Relaxed structures from a DFT study of the Al adatom on Al-terminated I4/mmm Al4Ca(101)

They can include metastable forms and reference structures, such as a clean host or a free molecule. Learned potentials proposed many of the starting structures, and made any amorphous part.

The clean face (12 Al and 2 Ca atoms), relaxed in r2SCAN with the first 6 atoms held:
14
Lattice="4.3331 0 0 2.1666 6.0007 0 0 0 25" pbc="T T F"
Al 2.167 5.738 6.5
Al 2.167 1.16 7.051
Al 2.167 3.534 7.97
Al 4.333 4.956 8.52
Ca 4.333 1.565 9.531
Al 2.167 4.174 10.541
Al 4.333 5.619 11.132
Al 2.167 2.014 12.04
Al 4.333 3.459 12.698
Ca 4.333 0.047 13.601
Al 2.167 2.714 14.61
Al 4.333 4.21 15.327
Al 2.167 0.581 16.223
Al 4.333 1.931 16.453

A slab (60 Al and 10 Ca atoms), relaxed in r2SCAN with the first 30 atoms held:
70
Lattice="10.8328 6.0007 0 0 12.0013 0 0 0 25" pbc="T T F"
Al 2.167 5.738 6.5
Al 6.5 5.738 6.5
Al 0 11.739 6.5
Al 4.333 11.739 6.5
Al 8.666 11.739 6.5
Al 0 7.16 7.051
Al 4.333 7.16 7.051
Al 8.666 7.16 7.051
Al 2.167 13.161 7.051
Al 6.5 13.161 7.051
Al 2.167 3.534 7.97
Al 0 9.534 7.97
Al 4.333 9.534 7.97
Al 8.666 9.534 7.97
Al 6.5 15.535 7.97
Al 0 4.956 8.52
Al 4.333 4.956 8.52
Al 8.666 4.956 8.52
Al 2.167 10.957 8.52
Al 6.5 10.957 8.52
Ca 0 1.565 9.531
Ca 2.167 7.565 9.531
Ca 6.5 7.565 9.531
Ca 4.333 13.566 9.531
Ca 8.666 13.566 9.531
Al 2.167 4.174 10.541
Al 6.5 4.174 10.541
Al 0 10.174 10.541
Al 4.333 10.174 10.541
Al 8.666 10.174 10.541
Al 0 5.622 11.132
Al 4.333 5.622 11.132
Al 8.666 5.622 11.132
Al 2.167 11.623 11.132
Al 6.5 11.623 11.132
Al 2.167 2.014 12.036
Al 0 8.014 12.036
Al 4.333 8.014 12.036
Al 8.666 8.014 12.036
Al 6.5 14.015 12.036
Al 0 3.459 12.683
Al 4.333 3.459 12.683
Al 2.167 9.46 12.683
Al 6.5 9.46 12.683
Al 8.666 15.46 12.683
Ca 0 0.04 13.591
Ca 2.167 6.041 13.591
Ca 6.5 6.041 13.591
Ca 4.333 12.041 13.591
Ca 8.666 12.041 13.591
Al 2.167 2.731 14.61
Al 0 8.732 14.61
Al 4.333 8.732 14.61
Al 8.666 8.732 14.61
Al 6.5 14.733 14.61
Al 0 4.219 15.308
Al 4.333 4.219 15.308
Al 2.167 10.219 15.308
Al 6.5 10.219 15.308
Al 8.666 16.22 15.308
Al 0 6.589 16.217
Al 4.333 6.589 16.217
Al 8.666 6.589 16.217
Al 2.167 12.589 16.217
Al 6.5 12.589 16.217
Al 0 1.935 16.436
Al 2.167 7.936 16.436
Al 6.5 7.936 16.436
Al 4.333 13.937 16.436
Al 8.666 13.937 16.436

A slab (61 Al and 10 Ca atoms), relaxed in r2SCAN with the first 30 atoms held:
71
Lattice="10.8328 6.0007 0 0 12.0013 0 0 0 25" pbc="T T F"
Al 2.167 5.738 6.5
Al 6.5 5.738 6.5
Al 0 11.739 6.5
Al 4.333 11.739 6.5
Al 8.666 11.739 6.5
Al 0 7.16 7.051
Al 4.333 7.16 7.051
Al 8.666 7.16 7.051
Al 2.167 13.161 7.051
Al 6.5 13.161 7.051
Al 2.167 3.534 7.97
Al 0 9.534 7.97
Al 4.333 9.534 7.97
Al 8.666 9.534 7.97
Al 6.5 15.535 7.97
Al 0 4.956 8.52
Al 4.333 4.956 8.52
Al 8.666 4.956 8.52
Al 2.167 10.957 8.52
Al 6.5 10.957 8.52
Ca 0 1.565 9.531
Ca 2.167 7.565 9.531
Ca 6.5 7.565 9.531
Ca 4.333 13.566 9.531
Ca 8.666 13.566 9.531
Al 2.167 4.174 10.541
Al 6.5 4.174 10.541
Al 0 10.174 10.541
Al 4.333 10.174 10.541
Al 8.666 10.174 10.541
Al 4.336 5.626 11.142
Al 8.664 5.623 11.143
Al 2.167 11.578 11.122
Al 6.502 11.624 11.143
Al 10.83 11.627 11.141
Al 2.167 1.967 11.944
Al 4.345 8.022 12.043
Al 10.821 14.023 12.043
Al 8.675 8.024 12.072
Al 6.491 14.025 12.072
Al 0.01 3.454 12.648
Al 4.322 3.454 12.649
Al 2.167 9.447 12.695
Al 6.498 9.47 12.713
Al 8.668 15.47 12.713
Ca 6.506 6.037 13.629
Ca 10.817 6.023 13.576
Ca 2.167 6.083 13.587
Ca 4.349 12.024 13.576
Ca 8.66 12.038 13.629
Al 2.166 2.744 14.364
Al 4.335 8.728 14.617
Al 10.831 14.729 14.617
Al 8.659 8.745 14.652
Al 6.507 14.745 14.653
Al 0.051 4.199 15.307
Al 4.281 4.198 15.309
Al 2.167 10.216 15.316
Al 6.486 10.233 15.342
Al 8.68 16.235 15.342
Al 2.167 12.641 16.012
Al 0.038 6.577 16.208
Al 4.296 6.576 16.209
Al 8.575 6.578 16.295
Al 6.593 12.578 16.294
Al 10.764 7.846 16.491
Al 2.167 7.97 16.489
Al 6.439 7.959 16.462
Al 4.404 13.845 16.493
Al 8.728 13.96 16.461
Al 2.167 3.229 16.976

A slab (61 Al and 10 Ca atoms), relaxed in r2SCAN with the first 30 atoms held:
71
Lattice="10.8328 6.0007 0 0 12.0013 0 0 0 25" pbc="T T F"
Al 2.167 5.738 6.5
Al 6.5 5.738 6.5
Al 0 11.739 6.5
Al 4.333 11.739 6.5
Al 8.666 11.739 6.5
Al 0 7.16 7.051
Al 4.333 7.16 7.051
Al 8.666 7.16 7.051
Al 2.167 13.161 7.051
Al 6.5 13.161 7.051
Al 2.167 3.534 7.97
Al 0 9.534 7.97
Al 4.333 9.534 7.97
Al 8.666 9.534 7.97
Al 6.5 15.535 7.97
Al 0 4.956 8.52
Al 4.333 4.956 8.52
Al 8.666 4.956 8.52
Al 2.167 10.957 8.52
Al 6.5 10.957 8.52
Ca 0 1.565 9.531
Ca 2.167 7.565 9.531
Ca 6.5 7.565 9.531
Ca 4.333 13.566 9.531
Ca 8.666 13.566 9.531
Al 2.167 4.174 10.541
Al 6.5 4.174 10.541
Al 0 10.174 10.541
Al 4.333 10.174 10.541
Al 8.666 10.174 10.541
Al 4.318 5.629 11.12
Al 8.682 5.628 11.12
Al 2.168 11.616 11.149
Al 6.5 11.607 11.147
Al 10.831 11.616 11.149
Al 4.317 8.02 12.032
Al 8.681 8.02 12.032
Al 6.499 14.01 12.039
Al 2.162 2.019 12.06
Al 0.003 8.02 12.06
Al 4.34 3.449 12.626
Al 8.657 15.45 12.627
Al 6.499 9.44 12.699
Al 2.169 9.46 12.724
Al 10.829 9.46 12.723
Ca 6.5 6.052 13.454
Ca 0.017 0.023 13.61
Ca 2.148 6.024 13.61
Ca 4.331 12.025 13.611
Ca 8.667 12.027 13.61
Al 2.114 2.682 14.639
Al 0.052 8.682 14.639
Al 4.334 8.715 14.606
Al 8.664 8.714 14.606
Al 6.5 14.747 14.609
Al 4.277 4.205 15.25
Al 6.499 10.184 15.338
Al 8.722 16.207 15.251
Al 2.18 10.197 15.373
Al 10.817 10.196 15.372
Al 4.282 6.557 16.213
Al 8.72 6.557 16.216
Al 6.501 12.584 16.192
Al 2.19 12.571 16.278
Al 10.811 12.57 16.276
Al 6.501 7.856 16.431
Al 0.043 1.928 16.516
Al 6.499 5.039 16.542
Al 2.126 7.929 16.514
Al 4.36 13.947 16.466
Al 8.642 13.946 16.464

A slab (61 Al and 10 Ca atoms), relaxed in r2SCAN with the first 30 atoms held:
71
Lattice="10.8328 6.0007 0 0 12.0013 0 0 0 25" pbc="T T F"
Al 2.167 5.738 6.5
Al 6.5 5.738 6.5
Al 0 11.739 6.5
Al 4.333 11.739 6.5
Al 8.666 11.739 6.5
Al 0 7.16 7.051
Al 4.333 7.16 7.051
Al 8.666 7.16 7.051
Al 2.167 13.161 7.051
Al 6.5 13.161 7.051
Al 2.167 3.534 7.97
Al 0 9.534 7.97
Al 4.333 9.534 7.97
Al 8.666 9.534 7.97
Al 6.5 15.535 7.97
Al 0 4.956 8.52
Al 4.333 4.956 8.52
Al 8.666 4.956 8.52
Al 2.167 10.957 8.52
Al 6.5 10.957 8.52
Ca 0 1.565 9.531
Ca 2.167 7.565 9.531
Ca 6.5 7.565 9.531
Ca 4.333 13.566 9.531
Ca 8.666 13.566 9.531
Al 2.167 4.174 10.541
Al 6.5 4.174 10.541
Al 0 10.174 10.541
Al 4.333 10.174 10.541
Al 8.666 10.174 10.541
Al 0.002 5.615 11.149
Al 4.333 5.607 11.146
Al 8.665 5.615 11.148
Al 2.151 11.629 11.12
Al 6.515 11.629 11.12
Al 2.151 2.02 12.033
Al 4.333 8.009 12.038
Al 6.515 14.021 12.033
Al 8.67 8.019 12.059
Al 10.829 14.02 12.059
Al 2.174 9.449 12.626
Al 6.492 9.449 12.626
Al 4.333 3.439 12.699
Al 0.003 3.459 12.723
Al 8.664 15.46 12.722
Ca 4.333 12.052 13.454
Ca 2.165 6.025 13.608
Ca 6.501 6.026 13.608
Ca 10.815 6.024 13.61
Ca 8.684 12.025 13.61
Al 2.168 2.715 14.607
Al 4.333 8.746 14.608
Al 8.717 8.683 14.638
Al 6.499 14.716 14.607
Al 10.782 14.684 14.638
Al 2.112 10.208 15.248
Al 6.554 10.207 15.247
Al 4.334 4.184 15.336
Al 0.015 4.196 15.372
Al 8.652 16.198 15.371
Al 4.333 6.584 16.194
Al 2.115 12.558 16.215
Al 6.552 12.557 16.213
Al 0.022 6.571 16.275
Al 8.644 6.571 16.275
Al 4.333 13.857 16.427
Al 2.192 7.947 16.463
Al 6.475 7.947 16.464
Al 10.792 7.929 16.514
Al 4.333 11.038 16.548
Al 8.707 13.93 16.512

A slab (61 Al and 10 Ca atoms), relaxed in r2SCAN with the first 30 atoms held:
71
Lattice="10.8328 6.0007 0 0 12.0013 0 0 0 25" pbc="T T F"
Al 2.167 5.738 6.5
Al 6.5 5.738 6.5
Al 0 11.739 6.5
Al 4.333 11.739 6.5
Al 8.666 11.739 6.5
Al 0 7.16 7.051
Al 4.333 7.16 7.051
Al 8.666 7.16 7.051
Al 2.167 13.161 7.051
Al 6.5 13.161 7.051
Al 2.167 3.534 7.97
Al 0 9.534 7.97
Al 4.333 9.534 7.97
Al 8.666 9.534 7.97
Al 6.5 15.535 7.97
Al 0 4.956 8.52
Al 4.333 4.956 8.52
Al 8.666 4.956 8.52
Al 2.167 10.957 8.52
Al 6.5 10.957 8.52
Ca 0 1.565 9.531
Ca 2.167 7.565 9.531
Ca 6.5 7.565 9.531
Ca 4.333 13.566 9.531
Ca 8.666 13.566 9.531
Al 2.167 4.174 10.541
Al 6.5 4.174 10.541
Al 0 10.174 10.541
Al 4.333 10.174 10.541
Al 8.666 10.174 10.541
Al 4.348 5.629 11.12
Al 8.668 5.615 11.149
Al 2.167 11.607 11.146
Al 6.498 11.616 11.148
Al 10.818 11.63 11.12
Al 2.167 2.008 12.038
Al 4.348 8.021 12.034
Al 10.818 14.021 12.034
Al 8.662 8.019 12.059
Al 6.504 14.02 12.059
Al 0.008 3.448 12.625
Al 4.325 3.448 12.625
Al 2.167 9.44 12.7
Al 6.497 9.46 12.723
Al 8.669 15.46 12.723
Ca 2.167 6.05 13.454
Ca 6.517 6.024 13.61
Ca 10.831 6.026 13.609
Ca 4.335 12.027 13.609
Ca 8.649 12.024 13.609
Al 2.166 2.744 14.607
Al 0.001 8.717 14.608
Al 4.332 8.717 14.608
Al 8.615 8.683 14.638
Al 6.551 14.684 14.638
Al 4.387 4.207 15.247
Al 10.779 10.207 15.247
Al 2.167 10.186 15.337
Al 6.487 10.197 15.372
Al 8.68 16.198 15.372
Al 4.385 6.557 16.214
Al 2.167 12.585 16.195
Al 10.781 12.558 16.214
Al 8.688 6.571 16.274
Al 6.478 12.571 16.274
Al 2.167 7.856 16.425
Al 0.024 1.946 16.463
Al 2.167 5.039 16.547
Al 6.54 7.929 16.513
Al 4.309 13.948 16.463
Al 8.625 13.93 16.513
